Relaxed structures from a DFT study of the gas-phase protolysis WF6 + N2H4 → W(NH2NH)F5 + HF

They can include metastable forms and fragments. Learned potentials proposed many of the starting structures.

A free molecule (5 F, 3 H, 2 N and 1 W atoms, singlet), relaxed in ωB97X-D3(BJ):
11
pbc="F F F"
W -0.665 0.043 0.468
F -0.039 0.049 2.249
F -1.014 -1.767 0.404
F -2.204 0.494 1.399
F -1.816 0.211 -1.025
F -0.215 1.829 0.174
N 1.251 -0.387 0.208
H 2.034 0.193 0.486
N 0.799 -0.226 -1.099
H 0.83 -1.067 -1.667
H 1.038 0.626 -1.597

The reactants' complex (6 F, 4 H, 2 N and 1 W atoms, singlet), relaxed in ωB97X-D3(BJ):
13
pbc="F F F"
W -0.713 -0.778 0.549
F 0.892 -1.408 1.288
F -0.534 0.391 2.005
F -2.425 -0.865 1.262
F -1.576 0.551 -0.456
F -0.145 -1.262 -1.172
F -1.05 -2.603 0.58
N 0.894 0.73 -0.024
H 0.809 1.508 0.628
H 1.792 0.295 0.18
N 0.969 1.28 -1.344
H 1.035 0.481 -1.97
H 0.052 1.68 -1.526
